Relaxed structures: P6/mmm LaCu2(10-10) on Imma Zn2SnO4(010) [spinel (110)]

6 cells of LaCu2(10-10) on 2 of Zn2SnO4(010), with [1-210] along [001]; the film is strained by +3.7% and +1.1% in the plane and −2.5% along its normal. The learned potential PET-MAD placed the film on the substrate, for up to three pairs of terminations. DFT then relaxed up to 6 Å on each side of the interface, with the rest of the substrate held and the rest of the film rigid, and the same atoms of each slab alone.

The strained slab of P6/mmm LaCu2(10-10) alone (48 Cu and 24 La atoms), relaxed in r2SCAN+rVV10:
72
Lattice="0 8.6596 0 -11.9688 0 0 0 0 25.92" pbc="T T F"
La -11.298 2.109 6.548
La -7.308 2.109 6.548
La -3.319 2.109 6.548
La -11.298 6.439 6.548
La -7.308 6.439 6.548
La -3.318 6.439 6.548
Cu -9.303 4.276 7.478
Cu -5.313 4.276 7.478
Cu -1.324 4.276 7.478
Cu -9.303 8.606 7.478
Cu -5.313 8.606 7.478
Cu -1.324 8.606 7.478
Cu -9.302 2.112 8.708
Cu -5.313 2.112 8.708
Cu -1.323 2.112 8.708
Cu -9.302 6.442 8.708
Cu -5.313 6.442 8.708
Cu -1.323 6.442 8.708
La -11.299 4.278 9.954
La -7.309 4.278 9.954
La -3.32 4.278 9.954
La -11.299 8.608 9.954
La -7.309 8.608 9.954
La -3.32 8.608 9.954
Cu -9.303 2.117 11.152
Cu -5.314 2.117 11.152
Cu -1.324 2.117 11.152
Cu -9.303 6.446 11.152
Cu -5.314 6.446 11.152
Cu -1.324 6.446 11.152
Cu -9.303 4.283 12.31
Cu -5.314 4.283 12.31
Cu -1.324 4.283 12.31
Cu -9.303 8.612 12.31
Cu -5.314 8.612 12.31
Cu -1.324 8.612 12.31
La -11.298 2.118 13.528
La -7.308 2.118 13.528
La -3.319 2.118 13.528
La -11.298 6.448 13.528
La -7.308 6.448 13.528
La -3.319 6.448 13.528
Cu -9.303 4.283 14.746
Cu -5.314 4.283 14.746
Cu -1.324 4.283 14.746
Cu -9.303 8.613 14.746
Cu -5.314 8.613 14.746
Cu -1.324 8.613 14.746
Cu -9.306 2.117 15.913
Cu -5.317 2.117 15.913
Cu -1.327 2.117 15.913
Cu -9.306 6.447 15.913
Cu -5.317 6.447 15.913
Cu -1.327 6.447 15.913
La -11.294 4.282 17.135
La -7.305 4.282 17.135
La -3.315 4.282 17.135
La -11.294 8.612 17.135
La -7.305 8.612 17.135
La -3.315 8.612 17.135
Cu -9.303 2.11 18.331
Cu -5.313 2.11 18.331
Cu -1.323 2.11 18.331
Cu -9.303 6.44 18.331
Cu -5.313 6.44 18.331
Cu -1.323 6.44 18.331
Cu -9.3 4.275 19.324
Cu -5.31 4.275 19.324
Cu -1.321 4.275 19.324
Cu -9.3 8.605 19.324
Cu -5.31 8.605 19.324
Cu -1.321 8.605 19.324

The interface (48 Cu, 24 La, 128 O, 32 Sn and 64 Zn atoms), relaxed in r2SCAN+rVV10:
296
Lattice="0 8.6596 0 -11.9688 0 0 0 0 51.2" pbc="T T F"
O -10.431 4.571 6.732
O -7.521 4.571 6.73
O -4.446 4.571 6.732
O -1.537 4.571 6.73
O -10.515 8.418 6.73
O -7.44 8.416 6.732
O -4.531 8.418 6.73
O -1.456 8.416 6.732
Zn -10.473 6.496 6.969
Zn -7.479 6.494 6.967
Zn -4.488 6.496 6.969
Zn -1.495 6.494 6.967
Zn -8.977 0.754 7.161
Zn -2.993 0.754 7.161
Zn -11.968 3.574 7.162
Zn -5.983 3.574 7.162
Sn -5.984 0.033 8.122
Sn 0 0.033 8.122
Sn -8.975 4.294 8.122
Sn -2.99 4.294 8.122
O -5.986 2.065 8.307
O -0.001 2.065 8.307
O -8.978 2.263 8.308
O -2.993 2.263 8.308
O -8.976 6.356 8.28
O -2.991 6.356 8.28
O -5.984 6.633 8.281
O 0.001 6.633 8.281
O -10.578 0.06 9.769
O -7.376 0.06 9.768
O -4.593 0.06 9.769
O -1.391 0.06 9.768
Zn -10.473 2.165 9.822
Zn -7.481 2.165 9.822
Zn -4.488 2.165 9.822
Zn -1.496 2.165 9.822
O -10.368 4.268 9.768
O -7.584 4.269 9.77
O -4.384 4.268 9.768
O -1.6 4.269 9.77
Zn -5.984 5.482 9.856
Zn 0 5.482 9.856
Zn -8.976 7.506 9.855
Zn -2.992 7.506 9.855
O -5.986 2.042 11.248
O -0.002 2.042 11.248
O -8.978 2.287 11.249
O -2.993 2.287 11.249
Sn -5.984 0 11.328
Sn 0 0 11.328
Sn -8.977 4.33 11.328
Sn -2.992 4.33 11.328
O -8.977 6.368 11.433
O -2.992 6.368 11.433
O -5.984 6.622 11.433
O 0 6.622 11.433
Zn -8.977 1.222 12.887
Zn -2.992 1.222 12.887
Zn -5.984 3.108 12.887
Zn 0 3.108 12.887
O -10.376 4.335 12.887
O -7.577 4.335 12.887
O -4.391 4.335 12.887
O -1.593 4.335 12.887
Zn -10.473 6.495 12.887
Zn -7.481 6.495 12.887
Zn -4.488 6.495 12.887
Zn -1.496 6.495 12.887
O -10.57 8.654 12.887
O -7.384 8.654 12.887
O -4.585 8.654 12.887
O -1.399 8.654 12.887
O -8.977 6.368 14.34
O -2.992 6.368 14.34
O -5.984 6.622 14.34
O 0 6.622 14.34
Sn -5.984 0 14.446
Sn 0 0 14.446
Sn -8.977 4.33 14.446
Sn -2.992 4.33 14.446
O -5.984 2.038 14.551
O 0 2.038 14.551
O -8.977 2.292 14.551
O -2.992 2.292 14.551
O -10.57 0.006 16.005
O -7.384 0.006 16.005
O -4.585 0.006 16.005
O -1.399 0.006 16.005
Zn -10.473 2.165 16.005
Zn -7.481 2.165 16.005
Zn -4.488 2.165 16.005
Zn -1.496 2.165 16.005
O -10.376 4.324 16.005
O -7.577 4.324 16.005
O -4.391 4.324 16.005
O -1.593 4.324 16.005
Zn -5.984 5.552 16.005
Zn 0 5.552 16.005
Zn -8.977 7.438 16.005
Zn -2.992 7.438 16.005
O -5.984 2.038 17.458
O 0 2.038 17.458
O -8.977 2.292 17.458
O -2.992 2.292 17.458
Sn -5.984 0 17.564
Sn 0 0 17.564
Sn -8.977 4.33 17.564
Sn -2.992 4.33 17.564
O -8.977 6.368 17.669
O -2.992 6.368 17.669
O -5.984 6.622 17.669
O 0 6.622 17.669
Zn -8.977 1.222 19.123
Zn -2.992 1.222 19.123
Zn -5.984 3.108 19.123
Zn 0 3.108 19.123
O -10.376 4.335 19.123
O -7.577 4.335 19.123
O -4.391 4.335 19.123
O -1.593 4.335 19.123
Zn -10.473 6.495 19.123
Zn -7.481 6.495 19.123
Zn -4.488 6.495 19.123
Zn -1.496 6.495 19.123
O -10.57 8.654 19.123
O -7.384 8.654 19.123
O -4.585 8.654 19.123
O -1.399 8.654 19.123
O -8.977 6.368 20.576
O -2.992 6.368 20.576
O -5.984 6.622 20.576
O 0 6.622 20.576
Sn -5.984 0 20.682
Sn 0 0 20.682
Sn -8.977 4.33 20.682
Sn -2.992 4.33 20.682
O -5.984 2.038 20.787
O 0 2.038 20.787
O -8.977 2.292 20.787
O -2.992 2.292 20.787
O -10.57 0.006 22.241
O -7.384 0.006 22.241
O -4.585 0.006 22.241
O -1.399 0.006 22.241
Zn -10.473 2.165 22.241
Zn -7.481 2.165 22.241
Zn -4.488 2.165 22.241
Zn -1.496 2.165 22.241
O -10.376 4.324 22.241
O -7.577 4.324 22.241
O -4.391 4.324 22.241
O -1.593 4.324 22.241
Zn -5.984 5.552 22.241
Zn 0 5.552 22.241
Zn -8.977 7.438 22.241
Zn -2.992 7.438 22.241
O -5.984 2.038 23.694
O 0 2.038 23.694
O -8.977 2.292 23.694
O -2.992 2.292 23.694
Sn -5.984 0 23.8
Sn 0 0 23.8
Sn -8.977 4.33 23.8
Sn -2.992 4.33 23.8
O -8.977 6.368 23.905
O -2.992 6.368 23.905
O -5.984 6.622 23.905
O 0 6.622 23.905
Zn -11.944 3.116 25.342
Zn -6.005 3.119 25.335
O -1.597 4.313 25.34
Zn -10.446 6.496 25.341
Zn -1.485 6.489 25.326
O -10.556 8.65 25.341
O -4.592 0.009 25.361
O -1.397 0.01 25.356
Zn -8.984 1.23 25.356
Zn -2.983 1.236 25.377
O -10.354 4.333 25.372
O -7.577 4.34 25.358
O -4.397 4.324 25.357
Zn -7.46 6.475 25.383
Zn -4.5 6.495 25.364
O -7.382 8.643 25.363
O -11.954 6.638 26.744
O -8.955 6.345 26.799
O -2.974 6.36 26.757
Sn -11.947 0.018 26.897
Sn -5.998 0.038 26.906
Sn -8.953 4.286 26.941
Sn -2.995 4.31 26.891
O -5.952 6.631 26.903
O -11.893 2.049 26.994
O -6.038 2.1 27.029
O -8.976 2.242 27.04
O -2.975 2.272 27.114
Zn -3.018 7.657 28.2
O -1.515 4.289 28.308
Zn -11.856 5.481 28.285
O -1.398 0.079 28.406
O -4.553 0.202 28.357
Zn -1.333 2.241 28.438
Zn -4.584 2.343 28.432
Zn -8.947 7.531 28.362
O -7.282 0.018 28.523
Zn -7.485 2.163 28.533
O -10.337 4.287 28.48
O -7.623 4.278 28.514
O -4.236 4.351 28.537
Zn -5.96 5.421 28.527
O -10.653 8.574 28.497
Zn -10.428 2.057 28.57
O -0.008 2.026 29.948
O -8.913 2.116 29.932
Sn -2.53 5.065 29.946
O -0.579 6.201 29.972
O -3.433 6.885 29.973
Sn -5.754 8.595 30.043
O -5.739 2.021 30.099
O -9.024 6.607 30.072
Sn -0.152 8.418 30.093
Sn -9.084 4.452 30.168
O -6.093 5.675 30.495
Cu -11.511 3.497 31.285
Cu -7.518 7.209 31.312
O -2.671 1.795 31.398
Cu -2.662 8.208 31.366
Cu -6.799 4.125 31.48
Cu -9.959 7.644 31.48
Cu -2.097 3.701 31.894
La -8.689 1.644 32.105
La -4.778 6.234 32.228
La -4.649 1.937 32.328
La -0.573 6.159 32.449
La -0.817 1.344 32.736
La -8.834 5.427 33.187
Cu -6.968 8.015 33.618
Cu -11.032 3.646 33.684
Cu -6.657 3.685 33.84
Cu -10.501 8.028 33.802
Cu -2.83 8.119 33.804
Cu -2.792 3.869 34.106
Cu -6.855 1.493 34.902
Cu -10.633 1.553 34.958
Cu -2.869 1.599 35.039
Cu -6.648 5.908 35.007
Cu -2.799 6.045 35.024
Cu -10.919 5.848 35.068
La -4.867 8.146 36.13
La -8.777 8.008 36.249
La -8.805 3.558 36.273
La -0.805 3.729 36.268
La -4.855 3.783 36.251
La -0.776 8.063 36.264
Cu -10.803 1.545 37.444
Cu -6.813 1.545 37.444
Cu -2.824 1.545 37.444
Cu -10.803 5.875 37.444
Cu -6.813 5.875 37.444
Cu -2.824 5.875 37.444
Cu -10.803 3.71 38.623
Cu -6.814 3.71 38.623
Cu -2.824 3.71 38.623
Cu -10.803 8.04 38.623
Cu -6.814 8.04 38.623
Cu -2.824 8.04 38.623
La -8.808 1.545 39.841
La -4.818 1.545 39.841
La -0.829 1.545 39.841
La -8.808 5.875 39.841
La -4.818 5.875 39.841
La -0.829 5.875 39.841
Cu -10.802 3.712 41.07
Cu -6.812 3.712 41.07
Cu -2.822 3.712 41.07
Cu -10.802 8.041 41.07
Cu -6.812 8.041 41.07
Cu -2.822 8.041 41.07
Cu -10.801 1.545 42.199
Cu -6.811 1.545 42.199
Cu -2.822 1.545 42.199
Cu -10.801 5.875 42.199
Cu -6.811 5.875 42.199
Cu -2.822 5.875 42.199
La -8.813 3.701 43.428
La -4.824 3.701 43.428
La -0.834 3.701 43.428
La -8.813 8.031 43.428
La -4.824 8.031 43.428
La -0.834 8.031 43.428
Cu -10.812 1.533 44.548
Cu -6.822 1.533 44.548
Cu -2.833 1.533 44.548
Cu -10.812 5.863 44.548
Cu -6.822 5.863 44.548
Cu -2.833 5.863 44.548

The strained slab of P6/mmm LaCu2(10-10) alone (48 Cu and 24 La atoms), relaxed in r2SCAN+rVV10:
72
Lattice="0 8.6596 0 -11.9688 0 0 0 0 26.88" pbc="T T F"
Cu -10.737 3.682 6.939
Cu -6.755 3.678 6.939
Cu -2.743 3.685 6.893
Cu -10.052 8.011 6.907
Cu -7.428 8.011 6.908
Cu -2.753 8.011 6.88
La -4.734 1.514 8.023
La -0.777 1.514 8.032
La -4.735 5.856 8.023
La -0.777 5.857 8.031
La -8.739 1.631 8.215
La -8.739 5.732 8.214
Cu -2.76 3.689 9.242
Cu -10.771 8.016 9.19
Cu -6.703 8.016 9.189
Cu -2.758 8.018 9.233
Cu -10.834 3.686 9.296
Cu -6.639 3.687 9.295
Cu -10.801 1.507 10.414
Cu -6.671 1.507 10.412
Cu -2.757 1.523 10.384
Cu -10.8 5.868 10.413
Cu -6.672 5.868 10.412
Cu -2.758 5.856 10.384
La -8.734 8.02 11.642
La -4.749 8.023 11.631
La -0.754 8.023 11.63
La -8.736 3.69 11.683
La -4.721 3.693 11.672
La -0.782 3.693 11.674
Cu -10.728 1.532 12.854
Cu -6.739 1.532 12.854
Cu -2.749 1.532 12.854
Cu -10.728 5.862 12.854
Cu -6.739 5.862 12.854
Cu -2.749 5.862 12.854
Cu -10.728 3.696 14.033
Cu -6.739 3.696 14.033
Cu -2.749 3.696 14.033
Cu -10.728 8.026 14.033
Cu -6.739 8.026 14.033
Cu -2.749 8.026 14.033
La -8.733 1.532 15.252
La -4.744 1.532 15.252
La -0.754 1.532 15.252
La -8.733 5.862 15.252
La -4.744 5.862 15.252
La -0.754 5.862 15.252
Cu -10.727 3.698 16.48
Cu -6.737 3.698 16.48
Cu -2.748 3.698 16.48
Cu -10.727 8.028 16.48
Cu -6.737 8.028 16.48
Cu -2.748 8.028 16.48
Cu -10.726 1.532 17.61
Cu -6.736 1.532 17.61
Cu -2.747 1.532 17.61
Cu -10.726 5.861 17.61
Cu -6.736 5.861 17.61
Cu -2.747 5.861 17.61
La -8.739 3.688 18.839
La -4.749 3.688 18.839
La -0.759 3.688 18.839
La -8.739 8.017 18.839
La -4.749 8.017 18.839
La -0.759 8.017 18.839
Cu -10.737 1.519 19.959
Cu -6.747 1.519 19.959
Cu -2.758 1.519 19.959
Cu -10.737 5.849 19.959
Cu -6.747 5.849 19.959
Cu -2.758 5.849 19.959

The interface (48 Cu, 24 La, 128 O, 32 Sn and 64 Zn atoms), relaxed in r2SCAN+rVV10:
296
Lattice="0 8.6596 0 -11.9688 0 0 0 0 50.4" pbc="T T F"
O -10.431 4.571 6.653
O -7.521 4.571 6.651
O -4.446 4.571 6.653
O -1.537 4.571 6.651
O -10.515 8.418 6.651
O -7.44 8.416 6.652
O -4.531 8.418 6.651
O -1.456 8.416 6.652
Zn -10.473 6.496 6.89
Zn -7.479 6.494 6.888
Zn -4.488 6.496 6.89
Zn -1.495 6.494 6.888
Zn -8.977 0.754 7.082
Zn -2.993 0.754 7.082
Zn -11.968 3.574 7.083
Zn -5.983 3.574 7.083
Sn -5.984 0.033 8.043
Sn 0 0.033 8.043
Sn -8.975 4.294 8.043
Sn -2.99 4.294 8.043
O -5.986 2.065 8.228
O -0.001 2.065 8.228
O -8.978 2.263 8.229
O -2.993 2.263 8.229
O -8.976 6.356 8.201
O -2.991 6.356 8.201
O -5.984 6.633 8.202
O 0.001 6.633 8.202
O -10.578 0.06 9.69
O -7.376 0.06 9.689
O -4.593 0.06 9.69
O -1.391 0.06 9.689
Zn -10.473 2.165 9.743
Zn -7.481 2.165 9.743
Zn -4.488 2.165 9.743
Zn -1.496 2.165 9.743
O -10.368 4.268 9.689
O -7.584 4.269 9.69
O -4.384 4.268 9.689
O -1.6 4.269 9.69
Zn -5.984 5.482 9.777
Zn 0 5.482 9.777
Zn -8.976 7.506 9.776
Zn -2.992 7.506 9.776
Sn -5.984 0 11.249
Sn 0 0 11.249
O -5.986 2.042 11.169
O -0.002 2.042 11.169
O -8.978 2.287 11.17
O -2.993 2.287 11.17
Sn -8.977 4.33 11.249
Sn -2.992 4.33 11.249
O -8.977 6.368 11.354
O -2.992 6.368 11.354
O -5.984 6.622 11.354
O 0 6.622 11.354
Zn -8.977 1.222 12.808
Zn -2.992 1.222 12.808
Zn -5.984 3.108 12.808
Zn 0 3.108 12.808
O -10.376 4.335 12.808
O -7.577 4.335 12.808
O -4.391 4.335 12.808
O -1.593 4.335 12.808
Zn -10.473 6.495 12.808
Zn -7.481 6.495 12.808
Zn -4.488 6.495 12.808
Zn -1.496 6.495 12.808
O -10.57 8.654 12.808
O -7.384 8.654 12.808
O -4.585 8.654 12.808
O -1.399 8.654 12.808
O -8.977 6.368 14.261
O -2.992 6.368 14.261
O -5.984 6.622 14.261
O 0 6.622 14.261
Sn -5.984 0 14.367
Sn 0 0 14.367
Sn -8.977 4.33 14.367
Sn -2.992 4.33 14.367
O -5.984 2.038 14.472
O 0 2.038 14.472
O -8.977 2.292 14.472
O -2.992 2.292 14.472
O -10.57 0.006 15.926
O -7.384 0.006 15.926
O -4.585 0.006 15.926
O -1.399 0.006 15.926
Zn -10.473 2.165 15.926
Zn -7.481 2.165 15.926
Zn -4.488 2.165 15.926
Zn -1.496 2.165 15.926
O -10.376 4.324 15.926
O -7.577 4.324 15.926
O -4.391 4.324 15.926
O -1.593 4.324 15.926
Zn -5.984 5.552 15.926
Zn 0 5.552 15.926
Zn -8.977 7.438 15.926
Zn -2.992 7.438 15.926
O -5.984 2.038 17.379
O 0 2.038 17.379
O -8.977 2.292 17.379
O -2.992 2.292 17.379
Sn -5.984 0 17.485
Sn 0 0 17.485
Sn -8.977 4.33 17.485
Sn -2.992 4.33 17.485
O -8.977 6.368 17.59
O -2.992 6.368 17.59
O -5.984 6.622 17.59
O 0 6.622 17.59
Zn -8.977 1.222 19.044
Zn -2.992 1.222 19.044
Zn -5.984 3.108 19.044
Zn 0 3.108 19.044
O -10.376 4.335 19.044
O -7.577 4.335 19.044
O -4.391 4.335 19.044
O -1.593 4.335 19.044
Zn -10.473 6.495 19.044
Zn -7.481 6.495 19.044
Zn -4.488 6.495 19.044
Zn -1.496 6.495 19.044
O -10.57 8.654 19.044
O -7.384 8.654 19.044
O -4.585 8.654 19.044
O -1.399 8.654 19.044
O -8.977 6.368 20.497
O -2.992 6.368 20.497
O -5.984 6.622 20.497
O 0 6.622 20.497
Sn -5.984 0 20.603
Sn 0 0 20.603
Sn -8.977 4.33 20.603
Sn -2.992 4.33 20.603
O -5.984 2.038 20.708
O 0 2.038 20.708
O -8.977 2.292 20.708
O -2.992 2.292 20.708
O -10.57 0.006 22.162
O -7.384 0.006 22.162
O -4.585 0.006 22.162
O -1.399 0.006 22.162
Zn -10.473 2.165 22.162
Zn -7.481 2.165 22.162
Zn -4.488 2.165 22.162
Zn -1.496 2.165 22.162
O -10.376 4.324 22.162
O -7.577 4.324 22.162
O -4.391 4.324 22.162
O -1.593 4.324 22.162
Zn -5.984 5.552 22.162
Zn 0 5.552 22.162
Zn -8.977 7.438 22.162
Zn -2.992 7.438 22.162
O -5.984 2.038 23.615
O 0 2.038 23.615
O -8.977 2.292 23.615
O -2.992 2.292 23.615
Sn -5.984 0 23.721
Sn 0 0 23.721
Sn -8.977 4.33 23.721
Sn -2.992 4.33 23.721
O -8.977 6.368 23.826
O -2.992 6.368 23.826
O -5.984 6.622 23.826
O 0 6.622 23.826
Zn -2.993 1.189 25.242
Zn -6.01 3.131 25.246
O -7.419 8.636 25.248
Zn -9.009 1.217 25.27
Zn -0.011 3.087 25.288
O -4.401 4.32 25.265
O -1.603 4.312 25.287
O -10.403 4.351 25.269
O -7.612 4.35 25.299
Zn -10.489 6.497 25.281
Zn -7.504 6.487 25.273
Zn -4.508 6.472 25.255
Zn -1.492 6.474 25.264
O -10.588 8.632 25.297
O -4.604 8.639 25.283
O -1.393 8.633 25.294
O -3.01 6.335 26.652
O -6.01 6.603 26.712
Sn -3.01 4.3 26.838
Sn -9.043 4.364 26.848
O -9.011 6.394 26.757
O -0.033 6.571 26.756
Sn -6.042 8.635 26.806
O -6.058 2.015 26.864
O -0.013 1.999 26.946
O -3.008 2.246 26.896
O -9.059 2.327 26.905
Sn -0.004 8.608 26.882
Zn -3.009 7.538 28.183
Zn -4.541 2.12 28.262
Zn -7.553 2.198 28.269
O -4.463 4.232 28.332
Zn -6.001 5.5 28.341
Zn -1.53 2.068 28.366
Zn -10.555 2.183 28.416
O -1.696 4.226 28.442
O -10.412 4.407 28.449
O -7.68 4.416 28.416
Zn -0.141 5.481 28.414
O -10.593 8.588 28.433
O -7.436 8.649 28.354
O -4.696 8.64 28.387
Zn -9.001 7.421 28.457
O -1.342 8.566 28.476
O -3.079 2.112 29.749
O -6.067 2.151 29.654
O -9.009 2.326 29.687
O -3.175 6.325 29.658
O -0.049 1.964 29.819
Sn -3.163 4.253 30.001
Sn -9.045 4.454 30.012
Sn -6.127 8.616 29.953
O -6.145 6.426 30.083
Sn -11.829 8.538 30.12
O -0.114 6.288 30.221
O -8.985 6.714 30.371
Cu -3.393 0.675 31.041
Cu -1.92 6.564 31.147
Cu -4.37 6.869 31.118
Cu -8.751 1.518 31.344
Cu -1.349 2.285 31.27
La -6.205 2.712 31.764
Cu -9.68 8.091 31.768
La -7.296 6.44 32.133
Cu -1.919 4.329 32.343
Cu -4.281 4.722 32.339
Cu -1.393 8.641 32.251
Cu -5.344 0.052 32.372
Cu -8.944 3.772 32.426
La -11.402 5.931 32.437
La -11.123 1.826 33.124
Cu -7.869 0.691 33.465
La -3.195 1.993 33.696
La -3.252 6.844 33.857
Cu -9.771 8.124 34.282
Cu -5.269 4.287 34.491
Cu -0.836 8.377 34.543
Cu -1.204 4.09 34.586
Cu -5.665 8.611 34.64
Cu -9.346 3.979 34.657
Cu -9.2 1.702 35.549
Cu -5.504 2.113 35.648
Cu -9.405 6.167 35.649
Cu -1.158 1.9 35.732
Cu -1.092 6.24 35.719
Cu -5.508 6.38 35.722
La -11.32 4.081 36.92
La -7.33 4.081 36.92
La -3.341 4.081 36.92
La -11.32 8.41 36.92
La -7.33 8.41 36.92
La -3.341 8.41 36.92
Cu -9.325 1.916 38.138
Cu -5.336 1.916 38.138
Cu -1.346 1.916 38.138
Cu -9.325 6.245 38.138
Cu -5.336 6.245 38.138
Cu -1.346 6.245 38.138
Cu -9.325 4.08 39.317
Cu -5.336 4.08 39.317
Cu -1.346 4.08 39.317
Cu -9.325 8.41 39.317
Cu -5.336 8.41 39.317
Cu -1.346 8.41 39.317
La -11.326 1.909 40.497
La -7.336 1.909 40.497
La -3.347 1.909 40.497
La -11.326 6.239 40.497
La -7.336 6.239 40.497
La -3.347 6.239 40.497
Cu -9.319 4.076 41.753
Cu -5.329 4.076 41.753
Cu -1.339 4.076 41.753
Cu -9.319 8.405 41.753
Cu -5.329 8.405 41.753
Cu -1.339 8.405 41.753
Cu -9.318 1.909 42.985
Cu -5.329 1.909 42.985
Cu -1.339 1.909 42.985
Cu -9.318 6.239 42.985
Cu -5.329 6.239 42.985
Cu -1.339 6.239 42.985
La -11.314 4.07 43.858
La -7.324 4.07 43.858
La -3.335 4.07 43.858
La -11.314 8.4 43.858
La -7.324 8.4 43.858
La -3.335 8.4 43.858

The strained slab of P6/mmm LaCu2(10-10) alone (48 Cu and 24 La atoms), relaxed in r2SCAN+rVV10:
72
Lattice="0 8.6596 0 -11.9688 0 0 0 0 26.88" pbc="T T F"
Cu -9.507 1.813 6.923
Cu -4.072 0.742 6.991
Cu -3.827 3.182 7.144
Cu -1.861 1.665 7.225
Cu -3.184 5.737 7.222
La -6.746 2.041 8.084
Cu -5.315 4.811 8.106
Cu -4.925 7.458 8.101
Cu -2.258 7.976 8.074
Cu -9.437 3.824 8.155
Cu -1.764 3.905 8.202
Cu -9.123 0.048 8.43
La -11.491 1.7 9.215
La -11.595 5.983 9.175
La -7.682 6.184 9.402
La -3.451 1.603 9.628
La -3.494 5.88 9.934
Cu -7.876 1.001 10.421
Cu -5.76 3.855 10.416
Cu -5.743 8.206 10.398
Cu -9.434 3.74 10.514
Cu -1.394 8.11 10.474
Cu -1.375 3.779 10.59
Cu -9.779 8.056 10.609
Cu -5.795 1.681 11.618
Cu -9.677 5.891 11.729
Cu -9.72 1.637 11.774
Cu -1.409 1.588 11.753
Cu -5.772 6.007 11.763
Cu -1.344 5.959 11.79
La -11.594 3.753 12.979
La -7.605 3.753 12.979
La -3.615 3.753 12.979
La -11.594 8.082 12.979
La -7.605 8.082 12.979
La -3.615 8.082 12.979
Cu -9.6 1.588 14.197
Cu -5.61 1.588 14.197
Cu -1.621 1.588 14.197
Cu -9.6 5.917 14.197
Cu -5.61 5.917 14.197
Cu -1.621 5.917 14.197
Cu -9.6 3.752 15.376
Cu -5.61 3.752 15.376
Cu -1.621 3.752 15.376
Cu -9.6 8.082 15.376
Cu -5.61 8.082 15.376
Cu -1.621 8.082 15.376
La -11.6 1.581 16.556
La -7.611 1.581 16.556
La -3.621 1.581 16.556
La -11.6 5.911 16.556
La -7.611 5.911 16.556
La -3.621 5.911 16.556
Cu -9.593 3.748 17.812
Cu -5.604 3.748 17.812
Cu -1.614 3.748 17.812
Cu -9.593 8.077 17.812
Cu -5.604 8.077 17.812
Cu -1.614 8.077 17.812
Cu -9.593 1.581 19.044
Cu -5.603 1.581 19.044
Cu -1.614 1.581 19.044
Cu -9.593 5.911 19.044
Cu -5.603 5.911 19.044
Cu -1.614 5.911 19.044
La -11.588 3.742 19.918
La -7.599 3.742 19.918
La -3.609 3.742 19.918
La -11.588 8.072 19.918
La -7.599 8.072 19.918
La -3.609 8.072 19.918
